Relaxed structures: Pna21 ZnSiN2(100) on Pna21 ZnGeN2(100)

1 cell of ZnSiN2(100) on 1 of ZnGeN2(100), with [001] along [001]; the film is strained by +3.2% and +2.8% in the plane and −1.6% along its normal. The learned potential PET-MAD placed the film on the substrate, for up to three pairs of terminations. DFT then relaxed up to 6 Å on each side of the interface, with the rest of the substrate held and the rest of the film rigid, and the same atoms of each slab alone.

The interface (14 Ge, 56 N, 14 Si and 28 Zn atoms), relaxed in r2SCAN+rVV10:
112
Lattice="5.1819 0 0 0 6.4198 0 0 0 50.4" pbc="T T F"
N 0.556 5.563 7.507
N 0.737 2.501 7.763
Zn 2.41 5.635 7.797
Ge 2.469 2.46 8.001
Zn 0.003 0.76 8.402
N 3.352 3.975 8.351
Ge 0.045 4.108 8.386
N 3.174 0.903 8.599
N 0.545 4.095 10.242
N 0.734 0.711 10.434
Ge 2.581 0.788 10.416
Zn 2.57 4.026 10.384
N 3.335 5.7 11.145
Zn 0.009 2.415 11.223
Ge 0.023 5.604 11.189
N 3.155 2.316 11.307
N 0.561 5.519 12.972
Zn 2.595 5.623 13.05
Ge 2.591 2.406 13.084
N 0.731 2.501 13.142
N 3.322 3.919 13.863
Ge 0 4.014 13.921
Zn 0.004 0.797 13.955
N 3.152 0.901 14.033
N 0.561 4.111 15.692
Ge 2.591 0.804 15.804
Zn 2.595 4.007 15.769
N 0.731 0.709 15.862
Ge 0 5.616 16.64
N 3.322 5.711 16.582
Zn 0.004 2.413 16.675
N 3.152 2.309 16.752
N 0.561 5.519 18.411
Ge 2.591 2.406 18.523
Zn 2.595 5.623 18.489
N 0.731 2.501 18.582
N 3.322 3.919 19.302
Zn 0.004 0.797 19.395
Ge 0 4.014 19.36
N 3.152 0.901 19.472
N 0.56 4.109 21.128
Ge 2.59 0.806 21.238
Zn 2.594 4.007 21.207
N 0.731 0.712 21.291
N 3.322 5.714 22.013
Zn 0.002 2.41 22.11
Ge 0 5.62 22.062
N 3.15 2.306 22.189
N 0.563 5.532 23.826
Zn 2.599 5.636 23.92
Ge 2.595 2.397 23.961
N 0.732 2.496 24.013
N 3.329 3.922 24.7
Zn 0.01 0.794 24.835
Ge 0.006 4.024 24.762
N 3.139 0.91 24.943
N 0.549 4.166 26.527
Si 2.628 0.775 26.616
Zn 2.615 4.018 26.598
N 0.857 0.608 26.717
N 3.456 5.793 27.274
Zn 0.032 2.376 27.425
Si 0.039 5.62 27.382
N 3.123 2.214 27.51
N 0.537 5.44 29.047
Zn 2.631 5.599 29.149
Si 2.634 2.401 29.183
N 0.866 2.579 29.296
N 3.457 3.817 29.821
Si 0.044 3.996 29.931
Zn 0.041 0.806 29.986
N 3.132 0.971 30.085
N 0.535 4.173 31.598
Zn 2.631 4.011 31.703
Si 2.638 0.79 31.753
N 0.87 0.612 31.854
N 3.457 5.792 32.392
Zn 0.04 2.387 32.55
Si 0.045 5.614 32.494
N 3.129 2.225 32.657
N 0.535 5.437 34.167
Si 2.637 2.405 34.33
Zn 2.632 5.6 34.275
N 0.868 2.584 34.43
N 3.46 3.821 34.971
Zn 0.042 0.806 35.122
Si 0.046 4.001 35.07
N 3.126 0.966 35.226
N 0.535 4.173 36.745
Zn 2.631 4.011 36.85
Si 2.638 0.79 36.9
N 0.87 0.612 37.001
N 3.457 5.792 37.54
Si 0.045 5.614 37.641
Zn 0.04 2.387 37.697
N 3.129 2.225 37.804
N 0.545 5.437 39.322
Zn 2.649 5.593 39.44
Si 2.656 2.405 39.482
N 0.876 2.582 39.579
N 3.473 3.824 40.089
Zn 0.015 0.835 40.175
Si 0.036 3.985 40.186
N 3.105 0.947 40.349
N 0.57 4.179 41.897
Si 2.683 0.862 42.099
N 0.887 0.651 42.212
Zn 2.65 3.981 42.159
Si 5.116 5.685 42.396
N 3.478 5.791 42.582
Zn 5.047 2.365 42.676
N 3.166 2.264 42.892

The strained slab of Pna21 ZnSiN2(100) alone (28 N, 14 Si and 14 Zn atoms), relaxed in r2SCAN+rVV10:
56
Lattice="5.1819 0 0 0 6.4198 0 0 0 30.24" pbc="T T F"
N 0.584 4.131 6.925
Zn 2.469 4.032 7.146
N 0.891 0.606 7.23
Si 2.529 0.711 7.414
N 3.487 5.75 7.604
Zn 0.063 2.414 7.655
Si 0.096 5.534 7.713
N 3.163 2.216 7.92
N 0.516 5.452 9.467
Si 2.628 2.416 9.628
Zn 2.601 5.566 9.644
N 0.885 2.581 9.728
N 3.467 3.821 10.237
Si 0.062 3.997 10.336
Zn 0.056 0.812 10.371
N 3.135 0.968 10.494
N 0.535 4.173 12.019
Zn 2.631 4.011 12.124
Si 2.638 0.79 12.174
N 0.87 0.612 12.275
N 3.457 5.792 12.813
Si 0.045 5.614 12.915
Zn 0.04 2.387 12.971
N 3.129 2.225 13.078
N 0.535 5.437 14.588
Zn 2.632 5.6 14.697
Si 2.637 2.405 14.751
N 0.868 2.584 14.851
N 3.46 3.821 15.392
Zn 0.042 0.806 15.543
Si 0.046 4.001 15.491
N 3.126 0.966 15.647
N 0.535 4.173 17.166
Si 2.638 0.79 17.321
Zn 2.631 4.011 17.271
N 0.87 0.612 17.422
N 3.457 5.792 17.961
Zn 0.04 2.387 18.118
Si 0.045 5.614 18.062
N 3.129 2.225 18.225
N 0.545 5.437 19.743
Si 2.656 2.405 19.903
Zn 2.649 5.593 19.861
N 0.876 2.582 20
N 3.473 3.824 20.51
Zn 0.015 0.835 20.596
Si 0.036 3.985 20.607
N 3.105 0.947 20.77
N 0.57 4.179 22.318
Si 2.683 0.862 22.52
N 0.887 0.651 22.633
Zn 2.65 3.981 22.58
Si 5.116 5.685 22.817
N 3.478 5.791 23.003
Zn 5.047 2.365 23.098
N 3.166 2.264 23.314
